Relaxed crystal structures

Ni2B (I41/amd), relaxed in r2SCAN:
{"group": "I4_1/amd", "origin": 2, "cell": {"a": 3.939, "c": 7.378}, "sites": [["B", "4a", 0, 0.75, 0.125], ["Ni", "8e", 0, 0.25, 0.6158]]}

ThGe2 (I41/amd), relaxed in r2SCAN:
{"group": "I4_1/amd", "origin": 2, "cell": {"a": 4.041, "c": 16.848}, "sites": [["Th", "4a", 0, 0.75, 0.125], ["Ge", "8e", 0, 0.25, 0.2947]]}

GdPt2 (I41/amd), relaxed in r2SCAN:
{"group": "I4_1/amd", "origin": 2, "cell": {"a": 3.878, "c": 17.084}, "sites": [["Gd", "4a", 0, 0.75, 0.125], ["Pt", "8e", 0, 0.25, 0.2991]]}

AcAu2 (C2/m), no spin, relaxed in r2SCAN:
{"group": "I2/m", "cell": {"a": 4.349, "b": 4.19, "c": 17.809, "beta": 94.56}, "sites": [["Ac", "4i", 0.7907, 0, 0.124], ["Au", "4i", 0.1796, 0, 0.2967], ["Au", "4i", 0.7652, 0, 0.5467]]}

AcAu2 (I4/mmm), relaxed in r2SCAN:
{"group": "I4/mmm", "cell": {"a": 4.05, "c": 9.581}, "sites": [["Ac", "2a", 0, 0, 0], ["Au", "4e", 0, 0, 0.3353]]}
